Relaxed structures: I4/mmm TiAl3(101) on Cmcm CaPtO3(010)

4 cells of TiAl3(101) on 3 of CaPtO3(010), with [010] along [001]; the film is strained by +0.7% and −3.6% in the plane and +1.5% along its normal. The learned potential PET-MAD placed the film on the substrate, for up to three pairs of terminations. DFT then relaxed up to 6 Å on each side of the interface, with the rest of the substrate held and the rest of the film rigid, and the same atoms of each slab alone.

The interface (48 Al, 30 Ca, 90 O, 30 Pt and 16 Ti atoms), relaxed in r2SCAN+rVV10:
214
Lattice="0 7.3569 0 -9.4261 0 0 0 0 53.76" pbc="T T F"
O -9.425 3.959 6.884
O -6.283 3.959 6.884
O -3.141 3.959 6.884
Pt -7.855 3.803 8.034
Pt -4.713 3.803 8.034
Pt -1.571 3.803 8.034
O -7.853 5.507 8.986
O -4.711 5.507 8.986
O -1.569 5.507 8.986
O -6.284 3.208 9.309
O -3.142 3.208 9.309
O 0 3.208 9.309
Ca -7.857 2.01 10.549
Ca -4.715 2.01 10.549
Ca -1.573 2.01 10.549
Ca -9.424 5.407 10.517
Ca -6.282 5.407 10.517
Ca -3.14 5.407 10.517
O -7.854 7.066 11.63
O -4.713 7.066 11.63
O -1.571 7.066 11.63
O -7.853 4.036 11.741
O -4.711 4.036 11.741
O -1.569 4.036 11.741
O -6.287 1.845 12.148
O -3.145 1.845 12.148
O -0.003 1.845 12.148
Pt -6.284 0.005 12.943
Pt -3.142 0.005 12.943
Pt 0 0.005 12.943
Pt -6.283 3.682 12.989
Pt -3.141 3.682 12.989
Pt 0.001 3.682 12.989
O -6.284 5.518 13.777
O -3.142 5.518 13.777
O 0 5.518 13.777
O -7.855 0.347 14.23
O -4.713 0.347 14.23
O -1.571 0.347 14.23
O -7.855 3.331 14.23
O -4.713 3.331 14.23
O -1.571 3.331 14.23
Ca -6.284 1.839 15.409
Ca -3.142 1.839 15.409
Ca 0 1.839 15.409
Ca -7.855 5.518 15.433
Ca -4.713 5.518 15.433
Ca -1.571 5.518 15.433
O -6.284 4.026 16.613
O -3.142 4.026 16.613
O 0 4.026 16.613
O -6.284 7.009 16.613
O -3.142 7.009 16.613
O 0 7.009 16.613
O -7.855 1.839 17.066
O -4.713 1.839 17.066
O -1.571 1.839 17.066
Pt -7.855 0 17.883
Pt -4.713 0 17.883
Pt -1.571 0 17.883
Pt -7.855 3.679 17.883
Pt -4.713 3.679 17.883
Pt -1.571 3.679 17.883
O -7.855 5.518 18.701
O -4.713 5.518 18.701
O -1.571 5.518 18.701
O -6.284 0.347 19.154
O -3.142 0.347 19.154
O 0 0.347 19.154
O -6.284 3.331 19.154
O -3.142 3.331 19.154
O 0 3.331 19.154
Ca -7.855 1.839 20.334
Ca -4.713 1.839 20.334
Ca -1.571 1.839 20.334
Ca -6.284 5.518 20.357
Ca -3.142 5.518 20.357
Ca 0 5.518 20.357
O -7.855 4.026 21.537
O -4.713 4.026 21.537
O -1.571 4.026 21.537
O -7.855 7.009 21.537
O -4.713 7.009 21.537
O -1.571 7.009 21.537
O -6.284 1.839 21.99
O -3.142 1.839 21.99
O 0 1.839 21.99
Pt -6.284 0 22.808
Pt -3.142 0 22.808
Pt 0 0 22.808
Pt -6.284 3.679 22.808
Pt -3.142 3.679 22.808
Pt 0 3.679 22.808
O -6.284 5.518 23.626
O -3.142 5.518 23.626
O 0 5.518 23.626
O -7.855 0.347 24.079
O -4.713 0.347 24.079
O -1.571 0.347 24.079
O -7.855 3.331 24.079
O -4.713 3.331 24.079
O -1.571 3.331 24.079
Ca -6.284 1.839 25.258
Ca -3.142 1.839 25.258
Ca 0 1.839 25.258
Ca -7.855 5.518 25.282
Ca -4.713 5.518 25.282
Ca -1.571 5.518 25.282
O -6.284 4.026 26.462
O -3.142 4.026 26.462
O 0 4.026 26.462
O -6.284 7.009 26.462
O -3.142 7.009 26.462
O 0 7.009 26.462
O -7.855 1.839 26.914
O -4.713 1.839 26.914
O -1.571 1.839 26.914
Pt -7.875 3.692 27.748
Pt -4.715 3.693 27.745
Pt -1.557 3.682 27.726
Pt -7.841 7.35 27.722
Pt -4.726 7.352 27.724
Pt -1.582 7.355 27.714
O -1.584 5.513 28.541
O -7.834 5.525 28.601
O -4.762 5.524 28.575
O -9.409 0.394 28.965
O -6.277 0.362 29.008
O -3.181 0.366 28.966
O -3.058 3.331 29.016
O -6.363 3.318 29.059
O -0.015 3.343 29.082
Ca -4.684 1.983 30.029
Ca -1.593 1.735 30.051
Ca -7.846 1.761 30.051
Ca -3.171 5.527 30.203
Ca -0.043 5.74 30.191
Ca -6.255 5.365 30.368
O -1.649 7.049 31.148
O -4.563 3.895 31.196
O -4.805 6.745 31.541
O -7.93 7.307 31.589
O -8.499 4.703 32.057
Pt -3.274 0.5 32.165
Pt -5.92 0.82 32.437
Pt -0.083 1.066 32.43
O -1.873 1.901 32.742
Al -4.153 4.201 32.831
O -6.876 2.617 32.928
O -2.508 4.806 32.898
Al -8.579 3.24 33.119
Al -8.284 6.213 33.062
O -5.6 4.925 33.546
Al -4.33 1.249 34.234
Ti -1.66 4.813 34.505
Ti -1.651 1.376 34.578
Ti -6.182 3.232 34.598
Ti -6.076 6.364 34.636
Al -8.34 1.063 35.294
Al -8.318 4.878 35.491
Al -3.574 3.2 35.654
Al -3.519 6.614 35.659
Al -0.79 3.046 36.415
Al -0.84 6.727 36.351
Al -5.659 1.177 36.469
Al -5.561 4.859 36.658
Al -2.778 1.212 37.294
Al -7.522 2.994 37.253
Al -7.501 6.715 37.287
Al -2.72 4.885 37.412
Ti -9.425 1.185 38.169
Ti -4.71 3.01 38.233
Ti -9.421 4.875 38.159
Ti -4.7 6.737 38.244
Al -6.688 1.196 39.092
Al -1.93 3.013 39.087
Al -6.685 4.859 39.099
Al -1.933 6.737 39.084
Al -3.895 1.194 39.966
Al -8.608 3.033 39.966
Al -3.895 4.872 39.966
Al -8.608 6.712 39.966
Al -1.159 1.192 40.856
Al -5.872 3.031 40.856
Al -1.159 4.87 40.856
Al -5.872 6.709 40.856
Ti -7.829 1.194 41.736
Ti -3.116 3.034 41.736
Ti -7.829 4.873 41.736
Ti -3.116 6.712 41.736
Al -5.068 1.193 42.609
Al -0.355 3.033 42.609
Al -5.068 4.872 42.609
Al -0.355 6.711 42.609
Al -2.313 1.194 43.483
Al -7.027 3.033 43.483
Al -2.313 4.872 43.483
Al -7.027 6.711 43.483
Al -8.987 1.194 44.355
Al -4.274 3.033 44.355
Al -8.987 4.872 44.355
Al -4.274 6.711 44.355
Ti -6.237 1.193 45.261
Ti -1.524 3.032 45.261
Ti -6.237 4.872 45.261
Ti -1.524 6.711 45.261
Al -3.383 1.195 46.137
Al -8.096 3.034 46.137
Al -3.383 4.873 46.137
Al -8.096 6.713 46.137
Al -0.416 1.195 46.881
Al -5.129 3.034 46.881
Al -0.416 4.874 46.881
Al -5.129 6.713 46.881

The strained slab of I4/mmm TiAl3(101) alone (48 Al and 16 Ti atoms), relaxed in r2SCAN+rVV10:
64
Lattice="0 7.3569 0 -9.4261 0 0 0 0 26.88" pbc="T T F"
Al -4.484 1.191 6.873
Al -9.197 3.03 6.873
Al -4.484 4.87 6.873
Al -9.197 6.709 6.873
Ti -1.65 1.191 7.688
Ti -6.363 3.03 7.688
Ti -1.65 4.87 7.688
Ti -6.363 6.709 7.688
Al -8.319 1.191 8.573
Al -3.606 3.03 8.573
Al -8.319 4.87 8.573
Al -3.606 6.709 8.573
Al -5.566 1.191 9.476
Al -0.853 3.031 9.476
Al -5.566 4.87 9.476
Al -0.853 6.709 9.476
Al -2.814 1.191 10.366
Al -7.527 3.031 10.366
Al -2.814 4.87 10.366
Al -7.527 6.709 10.366
Ti -0.061 1.192 11.278
Ti -4.774 3.031 11.278
Ti -0.061 4.87 11.278
Ti -4.774 6.709 11.278
Al -6.729 1.191 12.152
Al -2.016 3.03 12.152
Al -6.729 4.87 12.152
Al -2.016 6.709 12.152
Al -3.951 1.192 13.037
Al -8.664 3.031 13.037
Al -3.951 4.871 13.037
Al -8.664 6.71 13.037
Al -1.214 1.19 13.927
Al -5.927 3.029 13.927
Al -1.214 4.868 13.927
Al -5.927 6.707 13.927
Ti -7.884 1.192 14.807
Ti -3.171 3.032 14.807
Ti -7.884 4.871 14.807
Ti -3.171 6.71 14.807
Al -5.123 1.192 15.68
Al -0.41 3.031 15.68
Al -5.123 4.87 15.68
Al -0.41 6.709 15.68
Al -2.369 1.192 16.554
Al -7.082 3.031 16.554
Al -2.369 4.87 16.554
Al -7.082 6.71 16.554
Al -9.042 1.192 17.426
Al -4.329 3.031 17.426
Al -9.042 4.87 17.426
Al -4.329 6.71 17.426
Ti -6.292 1.191 18.331
Ti -1.579 3.03 18.331
Ti -6.292 4.87 18.331
Ti -1.579 6.709 18.331
Al -3.439 1.193 19.208
Al -8.152 3.032 19.208
Al -3.439 4.872 19.208
Al -8.152 6.711 19.208
Al -0.472 1.193 19.951
Al -5.185 3.033 19.951
Al -0.472 4.872 19.951
Al -5.185 6.711 19.951
